Relaxed structures: F-43m ZnTe(110) on I-42d CuInSe2(101)

3 cells of ZnTe(110) on 2 of CuInSe2(101), with [001] along [010]; the film is strained by +0.5% and −4.9% in the plane and +2.3% along its normal. The learned potential PET-MAD placed the film on the substrate, for up to three pairs of terminations. DFT then relaxed up to 6 Å on each side of the interface, with the rest of the substrate held and the rest of the film rigid, and the same atoms of each slab alone.

The interface (20 Cu, 20 In, 40 Se, 27 Te and 27 Zn atoms), relaxed in r2SCAN+rVV10:
134
Lattice="5.7861 0 0 0 12.9748 0 0 0 60.48" pbc="T T F"
Se 1.609 2.059 7.93
Se 4.502 8.546 7.93
Cu 0.001 0.68 8.703
Cu 2.894 7.167 8.703
Cu 0.295 3.376 9.298
Cu 3.188 9.863 9.298
Se 1.304 5.729 9.477
Se 4.197 12.217 9.477
In 2.775 1.387 10.122
In 5.669 7.874 10.122
Se 4.431 3.284 10.936
Se 1.538 9.772 10.936
In 2.871 5.309 11.525
In 5.764 11.796 11.525
Se 1.455 0.802 12.328
Se 4.348 7.289 12.328
Cu 0 2.654 12.82
Cu 2.893 9.141 12.82
Se 1.272 4.598 13.467
Se 4.165 11.085 13.467
Cu 2.893 0.055 14.114
Cu 0 6.542 14.114
Se 4.34 1.922 14.605
Se 1.446 8.409 14.605
In 2.893 3.944 15.409
In 0 10.431 15.409
Se 4.514 5.888 16.056
Se 1.621 12.376 16.056
In 0 1.345 16.704
In 2.893 7.833 16.704
Se 1.446 3.368 17.508
Se 4.34 9.855 17.508
Cu 0 5.234 17.998
Cu 2.893 11.721 17.998
Se 4.165 0.691 18.646
Se 1.272 7.178 18.646
Cu 2.893 2.635 19.293
Cu 0 9.123 19.293
Se 4.34 4.502 19.784
Se 1.446 10.989 19.784
In 0 0.037 20.588
In 2.893 6.524 20.588
Se 1.621 1.981 21.235
Se 4.514 8.469 21.235
In 0 3.926 21.883
In 2.893 10.413 21.883
Se 1.446 5.948 22.686
Se 4.34 12.435 22.686
Cu 2.893 1.327 23.177
Cu 0 7.814 23.177
Se 4.165 3.271 23.825
Se 1.272 9.759 23.825
Cu 2.893 5.216 24.472
Cu 0 11.703 24.472
Se 1.446 0.595 24.963
Se 4.34 7.082 24.963
In 0 2.617 25.767
In 2.893 9.104 25.767
Se 1.621 4.561 26.414
Se 4.514 11.049 26.414
In 2.893 0.018 27.062
In 0 6.506 27.062
Se 4.31 2.077 27.81
Se 1.499 8.465 27.923
Cu 0.037 10.333 28.303
Cu 2.87 3.925 28.375
Se 4.165 5.848 29.032
Se 1.248 12.319 28.961
Cu 0.08 1.406 29.486
Cu 2.835 7.695 29.843
Se 4.305 9.619 30.043
Se 1.546 3.152 30.215
In 3.037 11.827 30.797
In 5.755 5.053 30.929
Se 4.565 0.778 31.371
Se 1.523 6.97 31.89
In 0.133 9.207 31.981
In 2.617 2.134 32.529
Se 3.939 4.615 32.838
Se 2.052 10.663 32.894
Zn 0.965 6.742 34.522
Zn 1.084 1.85 34.598
Te 5.101 8.75 34.701
Te 4.977 0.103 34.768
Te 5.585 4.333 34.798
Zn 0.718 11.04 34.945
Te 2.376 6.577 36.798
Te 2.342 2.315 36.927
Zn 3.882 4.429 36.895
Zn 3.717 8.802 36.996
Te 2.332 10.984 37.005
Zn 3.873 0.166 37.052
Zn 0.949 2.317 39.136
Te 5.25 4.467 39.134
Zn 0.975 6.598 39.082
Te 5.252 8.746 39.123
Te 5.286 0.144 39.216
Zn 0.909 10.925 39.169
Zn 3.825 0.129 41.345
Te 2.36 2.292 41.345
Zn 3.825 4.454 41.345
Te 2.36 6.617 41.345
Zn 3.825 8.778 41.345
Te 2.36 10.942 41.345
Te 5.253 0.13 43.546
Zn 0.932 2.291 43.546
Te 5.253 4.455 43.546
Zn 0.932 6.616 43.546
Te 5.253 8.779 43.546
Zn 0.932 10.941 43.546
Zn 3.825 0.129 45.748
Te 2.36 2.292 45.748
Zn 3.825 4.454 45.748
Te 2.36 6.617 45.748
Zn 3.825 8.778 45.748
Te 2.36 10.942 45.748
Zn 0.92 2.296 47.913
Zn 0.92 6.62 47.913
Zn 0.92 10.946 47.913
Te 5.233 0.135 47.969
Te 5.233 4.459 47.969
Te 5.233 8.784 47.969
Te 2.365 2.302 50.104
Te 2.365 6.627 50.104
Te 2.365 10.952 50.104
Zn 3.853 0.139 50.239
Zn 3.853 4.464 50.239
Zn 3.853 8.789 50.239
Zn 0.459 2.303 51.834
Zn 0.459 6.628 51.834
Zn 0.459 10.953 51.834
Te 5.061 0.141 52.569
Te 5.061 4.466 52.569
Te 5.061 8.791 52.569

The strained slab of F-43m ZnTe(110) alone (27 Te and 27 Zn atoms), relaxed in r2SCAN+rVV10:
54
Lattice="5.7861 0 0 0 12.9748 0 0 0 32" pbc="T T F"
Te 5.054 0.133 6.975
Te 5.054 4.459 6.976
Te 5.054 8.784 6.976
Zn 0.451 2.296 7.715
Zn 0.45 6.622 7.717
Zn 0.452 10.946 7.716
Zn 3.846 0.131 9.308
Zn 3.846 4.456 9.309
Zn 3.846 8.782 9.309
Te 2.357 2.294 9.446
Te 2.356 6.619 9.448
Te 2.357 10.945 9.447
Te 5.228 0.126 11.578
Zn 0.912 2.288 11.636
Te 5.228 4.453 11.578
Zn 0.912 6.614 11.636
Te 5.228 8.777 11.578
Zn 0.913 10.937 11.636
Zn 3.823 0.121 13.801
Te 2.358 2.285 13.801
Zn 3.823 4.446 13.801
Te 2.358 6.61 13.801
Zn 3.823 8.771 13.801
Te 2.358 10.935 13.801
Te 5.251 0.122 16.002
Zn 0.93 2.284 16.003
Te 5.251 4.447 16.002
Zn 0.93 6.609 16.003
Te 5.251 8.772 16.002
Zn 0.93 10.934 16.003
Zn 3.823 0.121 18.204
Te 2.358 2.285 18.204
Zn 3.823 4.446 18.204
Te 2.358 6.61 18.204
Zn 3.823 8.771 18.204
Te 2.358 10.935 18.204
Te 5.231 0.127 20.425
Zn 0.918 2.288 20.369
Te 5.231 4.452 20.425
Zn 0.918 6.613 20.369
Te 5.231 8.777 20.425
Zn 0.918 10.938 20.369
Te 2.363 2.295 22.56
Te 2.363 6.62 22.56
Te 2.363 10.944 22.56
Zn 3.851 0.132 22.695
Zn 3.851 4.456 22.695
Zn 3.851 8.781 22.695
Zn 0.457 2.296 24.29
Zn 0.457 6.621 24.29
Zn 0.457 10.946 24.29
Te 5.059 0.134 25.025
Te 5.059 4.459 25.025
Te 5.059 8.784 25.025

The interface (20 Cu, 20 In, 40 Se, 27 Te and 27 Zn atoms), relaxed in r2SCAN+rVV10:
134
Lattice="5.7861 0 0 0 12.9748 0 0 0 60.48" pbc="T T F"
Se 1.385 5.8 7.885
Se 4.278 12.288 7.885
Se 4.601 3.359 9.053
Se 1.708 9.846 9.053
In 3.33 1.174 9.261
In 0.437 7.661 9.261
In 2.916 5.156 9.828
In 0.023 11.643 9.828
Se 1.32 0.78 10.789
Se 4.214 7.267 10.789
Cu 5.642 2.715 11.11
Cu 2.749 9.202 11.11
Se 1.292 4.567 11.823
Se 4.185 11.055 11.823
Cu 2.911 0.029 12.452
Cu 0.018 6.517 12.452
Se 4.328 1.921 12.98
Se 1.435 8.408 12.98
In 2.893 3.944 13.774
In 0 10.431 13.774
Se 4.514 5.888 14.422
Se 1.621 12.376 14.422
In 0 1.345 15.069
In 2.893 7.833 15.069
Se 1.446 3.368 15.873
Se 4.34 9.855 15.873
Cu 0 5.234 16.364
Cu 2.893 11.721 16.364
Se 4.165 0.691 17.011
Se 1.272 7.178 17.011
Cu 2.893 2.635 17.658
Cu 0 9.123 17.658
Se 4.34 4.502 18.149
Se 1.446 10.989 18.149
In 0 0.037 18.953
In 2.893 6.524 18.953
Se 1.621 1.981 19.6
Se 4.514 8.469 19.6
In 0 3.926 20.248
In 2.893 10.413 20.248
Se 1.446 5.948 21.052
Se 4.34 12.435 21.052
Cu 2.893 1.327 21.542
Cu 0 7.814 21.542
Se 4.165 3.271 22.19
Se 1.272 9.759 22.19
Cu 2.893 5.216 22.837
Cu 0 11.703 22.837
Se 1.446 0.595 23.328
Se 4.34 7.082 23.328
In 0 2.617 24.132
In 2.893 9.104 24.132
Se 1.621 4.561 24.779
Se 4.514 11.049 24.779
In 2.893 0.018 25.427
In 0 6.506 25.427
Se 4.34 2.041 26.23
Se 1.446 8.528 26.23
Cu 2.893 3.907 26.721
Cu 0 10.395 26.721
Se 4.165 5.851 27.369
Se 1.272 12.339 27.369
Cu 2.968 7.867 27.992
Cu 5.705 1.234 28.054
Se 1.487 3.061 28.452
Se 4.361 9.703 28.603
In 0.155 5.168 29.108
In 2.873 11.707 29.388
Se 1.409 7.296 29.777
Se 4.661 0.583 30.117
In 3.085 2.597 30.458
In 5.509 9.08 30.92
Se 4.519 4.633 31.171
Cu 3.029 6.398 31.155
Se 1.262 11.278 31.453
Cu 0.408 0.428 32.196
Se 3.556 8.181 32.56
Se 1.994 2.254 32.741
Cu 0.405 3.912 32.685
Cu 1.773 9.62 33.017
Te 5.238 0.559 34.591
Zn 3.69 2.712 34.628
Zn 4.279 7.272 34.74
Te 5.298 4.888 34.792
Te 0.117 9.33 34.916
Zn 4.311 11.288 35.31
Zn 0.941 0.632 36.804
Te 2.457 2.748 36.944
Zn 1.027 4.938 36.922
Te 2.653 7.056 36.893
Te 2.523 11.47 37.116
Zn 1.258 9.205 37.233
Zn 3.941 2.761 39.142
Te 5.472 0.635 39.15
Te 5.455 4.91 39.18
Zn 3.966 7.04 39.168
Te 5.406 9.237 39.233
Zn 4.03 11.47 39.25
Zn 1.085 0.6 41.387
Te 2.55 2.763 41.387
Zn 1.085 4.925 41.387
Te 2.55 7.088 41.387
Zn 1.085 9.25 41.387
Te 2.55 11.413 41.387
Te 5.443 0.601 43.588
Zn 3.978 2.762 43.589
Te 5.443 4.926 43.588
Zn 3.978 7.087 43.589
Te 5.443 9.251 43.588
Zn 3.978 11.412 43.589
Zn 1.085 0.6 45.79
Te 2.55 2.763 45.79
Zn 1.085 4.925 45.79
Te 2.55 7.088 45.79
Zn 1.085 9.25 45.79
Te 2.55 11.413 45.79
Te 5.463 0.606 48.011
Zn 3.99 2.767 47.956
Te 5.463 4.931 48.011
Zn 3.99 7.092 47.956
Te 5.463 9.255 48.011
Zn 3.99 11.417 47.956
Te 2.544 2.773 50.146
Te 2.544 7.098 50.146
Te 2.544 11.423 50.146
Zn 1.057 0.61 50.282
Zn 1.057 4.935 50.282
Zn 1.057 9.26 50.282
Zn 4.45 2.775 51.876
Zn 4.45 7.1 51.876
Zn 4.45 11.424 51.876
Te 5.635 0.612 52.611
Te 5.635 4.937 52.611
Te 5.635 9.262 52.611
